Relaxed structures: Imm2 SrSi6N8(100) on P42/mnm SnO2(100)

1 cell of SrSi6N8(100) on 3 of SnO2(100), with [001] along [010]; the film is strained by +3.7% and −1.1% in the plane and −0.8% along its normal. The learned potential PET-MAD placed the film on the substrate, for up to three pairs of terminations. DFT then relaxed up to 6 Å on each side of the interface, with the rest of the substrate held and the rest of the film rigid, and the same atoms of each slab alone.

The interface (40 N, 48 O, 30 Si, 24 Sn and 5 Sr atoms), relaxed in r2SCAN+rVV10:
147
Lattice="0 4.7519 0 -9.6145 0 0 0 0 51.84" pbc="T T F"
O -6.41 1.725 6.652
O -3.206 1.725 6.652
O -0.001 1.725 6.652
Sn -8.013 2.321 7.687
Sn -4.808 2.321 7.687
Sn -1.603 2.321 7.687
O -6.41 3.425 8.546
O -3.205 3.425 8.546
O 0 3.425 8.546
O -8.013 0.973 9.204
O -4.809 0.973 9.204
O -1.604 0.973 9.204
Sn -6.411 0.005 10.088
Sn -3.206 0.005 10.088
Sn -0.001 0.005 10.088
O -8.013 3.822 10.996
O -4.809 3.822 10.996
O -1.604 3.822 10.996
O -6.41 1.451 11.548
O -3.205 1.451 11.548
O 0 1.451 11.548
Sn -8.012 2.376 12.46
Sn -4.807 2.376 12.46
Sn -1.602 2.376 12.46
O -6.41 3.3 13.384
O -3.205 3.3 13.384
O 0 3.3 13.384
O -8.012 0.923 13.913
O -4.807 0.923 13.913
O -1.602 0.923 13.913
Sn -6.41 0 14.836
Sn -3.205 0 14.836
Sn 0 0 14.836
O -8.012 3.828 15.76
O -4.807 3.828 15.76
O -1.602 3.828 15.76
O -6.41 1.452 16.289
O -3.205 1.452 16.289
O 0 1.452 16.289
Sn -8.012 2.376 17.212
Sn -4.807 2.376 17.212
Sn -1.602 2.376 17.212
O -6.41 3.3 18.136
O -3.205 3.3 18.136
O 0 3.3 18.136
O -8.012 0.923 18.665
O -4.807 0.923 18.665
O -1.602 0.923 18.665
Sn -6.41 0 19.588
Sn -3.205 0 19.588
Sn 0 0 19.588
O -8.012 3.844 20.527
O -1.602 3.844 20.527
O -4.807 3.858 20.537
O -6.4 1.502 20.989
O -3.214 1.502 20.989
O 0 1.488 21.003
Sn -8 2.353 21.941
Sn -1.615 2.354 21.941
Sn -4.807 2.386 21.962
O 0 3.23 22.927
O -6.418 3.258 22.945
O -3.196 3.259 22.945
O -7.99 0.723 23.229
O -1.625 0.723 23.229
O -4.807 0.85 23.293
Sn -6.378 0.038 24.348
Sn -3.236 0.038 24.348
Sn 0 0.032 24.264
O -6.662 1.827 25.303
O -2.953 1.828 25.303
N 0 1.813 25.319
O -4.807 4.246 25.534
N -8.016 4.08 25.785
N -1.599 4.081 25.786
Si -8.083 2.341 25.901
Si -1.532 2.342 25.901
Sr -4.808 2.28 27.147
Si -8.431 0.029 27.396
Si -1.181 0.032 27.396
N -7.967 1.687 27.491
N -1.647 1.689 27.491
N -7.65 4.058 28.765
N -1.96 4.064 28.769
N -4.805 4.507 28.957
Si -8.098 2.394 29.059
Si -1.516 2.397 29.058
Si -6.316 0.01 29.673
Si -3.296 0.017 29.674
N 0 2.207 29.778
N -6.743 1.684 29.894
N -2.871 1.691 29.896
Si -6.023 2.398 31.291
Si -3.588 2.413 31.294
N -6.502 4.064 31.29
N -3.1 4.071 31.294
Sr -0.023 4.687 31.286
N -6.721 1.7 32.724
N -2.885 1.702 32.722
Si -6.33 0.008 32.892
Si -3.283 0.011 32.897
N -9.609 2.114 32.913
Si -8.088 2.386 33.59
Si -1.52 2.385 33.592
N -4.805 4.49 33.572
N -7.693 4.077 33.767
N -1.917 4.075 33.762
Si -8.395 0.038 35.196
Si -1.216 0.022 35.193
N -7.907 1.695 35.195
N -1.694 1.688 35.192
Sr -4.83 2.311 35.188
N -7.693 4.078 36.623
N -1.914 4.076 36.625
Si -8.09 2.387 36.799
Si -1.523 2.384 36.794
N -4.802 4.49 36.815
Si -6.327 0.009 37.493
Si -3.28 0.01 37.492
N -9.613 2.114 37.474
N -6.724 1.699 37.663
N -2.886 1.701 37.669
Si -6.023 2.398 39.094
Si -3.588 2.413 39.097
N -6.502 4.064 39.094
N -3.1 4.071 39.097
Sr -0.023 4.687 39.09
N -6.709 1.702 40.53
N -2.907 1.709 40.533
Si -6.353 0.003 40.691
Si -3.261 0.009 40.695
N -0.001 2.086 40.766
Si -8.082 2.375 41.403
Si -1.532 2.38 41.406
N -4.807 4.536 41.398
N -7.693 4.067 41.556
N -1.918 4.073 41.556
Sr -4.808 2.339 42.698
N -7.82 1.648 43.007
N -1.792 1.652 43.008
Si -8.316 4.733 43.087
Si -1.298 4.736 43.09
Si -8.302 2.543 44.409
Si -1.307 2.551 44.407
N -7.543 3.991 44.405
N -2.074 3.994 44.405
N -9.613 1.954 45.192

The strained slab of Imm2 SrSi6N8(100) alone (40 N, 30 Si and 5 Sr atoms), relaxed in r2SCAN+rVV10:
75
Lattice="0 4.7519 0 -9.6145 0 0 0 0 33.6" pbc="T T F"
N -0.001 2.002 6.782
Si -8.306 2.553 7.587
Si -1.31 2.557 7.588
N -7.525 3.992 7.612
N -2.091 3.995 7.615
Si -8.341 4.728 8.905
Si -1.273 4.731 8.907
N -7.863 1.646 8.998
N -1.752 1.649 8.998
Sr -4.805 2.341 9.258
N -7.71 4.065 10.445
N -1.901 4.071 10.449
Si -8.091 2.372 10.598
Si -1.523 2.375 10.598
N -4.805 4.517 10.587
Si -3.259 0.001 11.291
N 0 2.085 11.267
Si -6.353 4.747 11.29
N -6.704 1.696 11.458
N -2.909 1.703 11.46
Si -6.023 2.391 12.897
Si -3.587 2.406 12.9
N -6.501 4.057 12.896
N -3.1 4.064 12.899
Sr -0.023 4.68 12.892
N -6.721 1.692 14.329
N -2.885 1.695 14.328
Si -6.33 0.001 14.498
Si -3.283 0.004 14.503
N -9.609 2.107 14.519
Si -8.087 2.379 15.196
Si -1.52 2.378 15.198
N -4.805 4.483 15.178
N -7.693 4.07 15.373
N -1.917 4.068 15.367
Si -8.395 0.03 16.801
Si -1.216 0.015 16.798
N -7.907 1.688 16.801
N -1.694 1.681 16.798
Sr -4.83 2.304 16.794
N -7.692 4.071 18.229
N -1.913 4.068 18.231
Si -8.09 2.38 18.404
Si -1.522 2.377 18.399
N -4.802 4.483 18.421
Si -6.327 0.002 19.099
Si -3.28 0.003 19.098
N -9.612 2.107 19.079
N -6.724 1.692 19.269
N -2.886 1.694 19.274
Si -6.023 2.391 20.7
Si -3.587 2.406 20.703
N -6.501 4.057 20.699
N -3.1 4.064 20.703
Sr -0.023 4.68 20.695
N -6.709 1.695 22.135
N -2.907 1.702 22.139
Si -3.261 0.002 22.3
Si -6.352 4.747 22.296
N -0.001 2.079 22.371
Si -8.082 2.368 23.009
Si -1.532 2.372 23.012
N -4.807 4.529 23.004
N -7.693 4.06 23.162
N -1.918 4.066 23.162
Sr -4.808 2.332 24.304
N -7.819 1.641 24.613
N -1.791 1.645 24.614
Si -8.315 4.726 24.692
Si -1.298 4.729 24.695
Si -8.302 2.536 26.015
Si -1.306 2.544 26.013
N -7.542 3.984 26.01
N -2.074 3.987 26.011
N -9.613 1.947 26.797
